Relaxed structures from a DFT study of Ir on Ti's site in Ti (P63/mmc)

They can include metastable forms and reference structures, such as a clean host or a free molecule. Learned potentials proposed many of the starting structures, and made any amorphous part.

A periodic cell (IrTi95), relaxed in PBEsol:
96
Lattice="11.6032 0 0 -5.8016 10.0487 0 0 0 13.7671" pbc="T T T"
Ti 5.786 1.666 1.142
Ti 8.662 1.689 1.142
Ti 2.765 1.756 1.142
Ir -0.38 1.897 1.145
Ti -1.481 4.222 1.142
Ti 1.513 4.209 1.142
Ti 4.37 4.159 1.142
Ti 7.267 4.181 1.142
Ti -2.898 6.722 1.142
Ti 0.009 6.693 1.142
Ti 2.905 6.701 1.142
Ti 5.839 6.702 1.142
Ti -1.505 9.246 1.142
Ti 1.463 9.212 1.142
Ti 4.367 9.151 1.142
Ti -4.487 9.295 1.142
Ti 7.262 0.819 3.436
Ti 10.217 0.789 3.416
Ti 1.403 0.868 3.41
Ti 4.322 0.855 3.411
Ti 0.075 3.321 3.414
Ti 5.846 3.343 3.438
Ti 8.74 3.331 3.429
Ti 4.378 5.85 3.42
Ti 7.283 5.831 3.437
Ti -1.425 5.868 3.436
Ti 1.459 5.87 3.444
Ti -2.928 8.395 3.411
Ti -0.012 8.384 3.415
Ti 2.9 8.366 3.444
Ti 2.951 3.385 3.467
Ti 5.799 8.318 3.468
Ti 0.003 1.676 5.688
Ti 2.888 1.671 5.724
Ti 5.798 1.667 5.719
Ti 8.721 1.657 5.713
Ti -1.423 4.186 5.713
Ti 1.455 4.194 5.739
Ti 4.381 4.185 5.739
Ti 7.286 4.17 5.735
Ti -2.894 6.711 5.719
Ti 0.012 6.715 5.734
Ti 2.93 6.685 5.722
Ti 5.821 6.678 5.738
Ti -4.352 9.229 5.724
Ti -1.453 9.216 5.715
Ti 1.446 9.199 5.734
Ti 4.35 9.207 5.739
Ti 1.451 0.84 8.026
Ti 4.355 0.839 8.026
Ti 7.266 0.844 8.026
Ti 10.155 0.834 8.026
Ti 2.913 3.347 8.026
Ti 5.822 3.34 8.025
Ti 8.739 3.332 8.026
Ti 0.007 3.354 8.026
Ti -1.447 5.852 8.026
Ti 1.463 5.874 8.026
Ti 4.362 5.859 8.026
Ti 7.273 5.854 8.026
Ti -2.897 8.374 8.026
Ti -0.013 8.385 8.025
Ti 2.898 8.362 8.026
Ti 5.813 8.368 8.026
Ti 2.888 1.671 10.328
Ti 5.798 1.668 10.332
Ti 8.721 1.656 10.339
Ti -1.422 4.186 10.339
Ti 1.454 4.194 10.313
Ti 4.381 4.185 10.313
Ti 7.285 4.171 10.316
Ti -2.894 6.711 10.333
Ti 0.011 6.715 10.317
Ti 2.93 6.685 10.33
Ti 5.821 6.679 10.313
Ti -4.352 9.229 10.328
Ti -1.453 9.216 10.336
Ti 1.445 9.199 10.317
Ti 4.35 9.208 10.312
Ti 0.003 1.676 10.363
Ti 7.261 0.819 12.616
Ti 10.216 0.79 12.636
Ti 1.403 0.869 12.644
Ti 4.321 0.856 12.64
Ti 0.075 3.323 12.637
Ti 5.845 3.344 12.614
Ti 8.738 3.333 12.622
Ti 2.95 3.385 12.584
Ti 7.283 5.832 12.614
Ti -1.426 5.869 12.616
Ti 1.458 5.871 12.607
Ti 4.377 5.85 12.632
Ti 5.798 8.319 12.584
Ti -2.929 8.396 12.641
Ti -0.013 8.385 12.636
Ti 2.9 8.367 12.607
